Relaxed structures: Amm2 BaTiO3(010) on P-4m2 InGaP2(100) [zincblende (110)]

1 cell of BaTiO3(010) on 1 of InGaP2(100), with [100] along [010]; the film is strained by +0.5% and +0.3% in the plane and +0.4% along its normal. The learned potential PET-MAD placed the film on the substrate, for up to three pairs of terminations. DFT then relaxed up to 6 Å on each side of the interface, with the rest of the substrate held and the rest of the film rigid, and the same atoms of each slab alone.

The interface (7 Ba, 6 Ga, 6 In, 21 O, 12 P and 7 Ti atoms), relaxed in r2SCAN+rVV10:
59
Lattice="3.9847 0 0 0 5.7092 0 0 0 57.6" pbc="T T F"
P 1.987 3.951 7.215
In 3.978 5.305 7.782
Ga 1.994 2.845 9.325
P 0.001 1.534 9.354
P 1.992 4.134 11.354
In 0.001 5.697 11.387
P 0 1.548 13.355
Ga 1.992 2.855 13.355
In 0 0 15.348
P 1.992 4.161 15.348
P 0 1.548 17.34
Ga 1.992 2.855 17.34
In 0 0 19.332
P 1.992 4.161 19.332
P 0 1.548 21.325
Ga 1.992 2.855 21.325
In 0 0 23.317
P 1.992 4.161 23.317
P 0.005 1.543 25.318
Ga 1.998 2.85 25.302
In 0.011 0.024 27.348
P 2.004 4.183 27.274
Ga 2.004 2.752 29.145
P 0.018 1.468 29.404
O 1.944 3.736 30.864
Ba 3.865 5.312 31.958
Ti 1.812 2.662 32.341
O 3.942 2.468 32.384
O 1.931 0.96 33.482
O 1.916 3.921 33.636
O 3.938 5.373 34.991
Ti 1.819 5.516 34.963
Ba 3.867 2.574 35.058
O 1.906 1.081 36.346
O 1.903 3.936 36.464
O 3.888 2.512 37.837
Ti 1.896 2.692 37.839
Ba 3.888 5.456 37.838
O 1.896 3.899 39.238
O 1.894 1.045 39.282
Ba 3.888 2.601 40.685
O 3.888 5.367 40.684
Ti 1.896 5.547 40.686
O 1.896 1.044 42.085
O 1.894 3.9 42.129
O 3.888 2.512 43.531
Ti 1.896 2.692 43.533
Ba 3.888 5.456 43.532
O 1.896 3.899 44.932
O 1.894 1.045 44.976
Ba 3.89 2.569 46.334
O 3.884 5.367 46.389
Ti 1.903 5.53 46.398
O 1.894 3.911 47.708
O 1.893 0.98 47.842
Ti 1.903 2.798 49.13
O 3.883 2.407 49.211
Ba 3.892 5.429 49.32
O 1.895 4.008 50.37

The strained slab of Amm2 BaTiO3(010) alone (7 Ba, 21 O and 7 Ti atoms), relaxed in r2SCAN+rVV10:
35
Lattice="3.9847 0 0 0 5.7092 0 0 0 33.6" pbc="T T F"
O 1.906 4.056 7.128
Ba 3.892 5.454 8.181
O 3.903 2.449 8.285
Ti 1.903 2.832 8.356
O 1.912 1.013 9.631
O 1.915 3.941 9.785
Ba 3.887 2.604 11.142
O 3.927 5.403 11.09
Ti 1.848 5.566 11.087
O 1.91 1.113 12.471
O 1.908 3.965 12.583
O 3.895 2.54 13.95
Ti 1.903 2.72 13.952
Ba 3.896 5.483 13.951
O 1.902 1.073 15.395
O 1.904 3.926 15.351
Ba 3.896 2.629 16.798
O 3.895 5.395 16.797
Ti 1.903 5.575 16.799
O 1.904 1.072 18.198
O 1.902 3.927 18.242
O 3.895 2.54 19.643
Ti 1.903 2.72 19.645
Ba 3.896 5.483 19.645
O 1.904 3.926 21.045
O 1.902 1.073 21.089
Ba 3.898 2.597 22.447
O 3.892 5.395 22.501
Ti 1.911 5.557 22.511
O 1.901 3.939 23.821
O 1.901 1.008 23.955
Ti 1.911 2.826 25.242
O 3.891 2.435 25.323
Ba 3.899 5.456 25.432
O 1.903 4.035 26.483

The interface (7 Ba, 6 Ga, 6 In, 21 O, 12 P and 7 Ti atoms), relaxed in r2SCAN+rVV10:
59
Lattice="3.9847 0 0 0 5.7092 0 0 0 57.6" pbc="T T F"
P 3.98 1.449 7.063
Ga 1.989 2.497 7.757
In 0.002 0.016 9.2
P 1.992 4.179 9.375
P 0.002 1.523 11.284
Ga 1.995 2.837 11.348
In 0 0 13.307
P 1.992 4.161 13.307
P 0 1.548 15.299
Ga 1.992 2.855 15.299
In 0 0 17.291
P 1.992 4.161 17.291
P 0 1.548 19.284
Ga 1.992 2.855 19.284
In 0 0 21.276
P 1.992 4.161 21.276
P 0 1.548 23.268
Ga 1.992 2.855 23.268
In 3.98 0.007 25.271
P 1.988 4.16 25.255
P 3.975 1.576 27.271
Ga 1.983 2.892 27.27
In 3.974 5.562 29.087
P 1.979 4.051 29.31
O 0.058 0.834 31.07
Ba 2.102 2.387 32.076
O 2.041 5.187 32.48
Ti 0.161 5.433 32.492
O 0.063 3.705 33.634
O 0.081 0.948 33.808
O 2.04 2.411 35.142
Ti 0.172 2.559 35.113
Ba 2.107 5.32 35.206
O 0.086 3.831 36.497
O 0.088 0.975 36.618
Ba 2.088 2.494 37.989
O 2.088 5.26 37.987
Ti 0.096 5.44 37.989
O 0.096 0.937 39.389
O 0.095 3.793 39.433
O 2.088 2.405 40.834
Ti 0.096 2.585 40.836
Ba 2.088 5.349 40.835
O 0.096 3.792 42.235
O 0.095 0.938 42.28
Ba 2.088 2.494 43.682
O 2.088 5.26 43.681
Ti 0.096 5.44 43.683
O 0.096 0.937 45.082
O 0.095 3.793 45.127
O 2.084 2.406 46.539
Ti 0.103 2.568 46.548
Ba 2.09 5.317 46.484
O 0.094 0.95 47.858
O 0.094 3.728 47.993
Ti 0.104 5.546 49.28
O 2.084 5.155 49.361
Ba 2.092 2.467 49.47
O 0.096 1.046 50.521
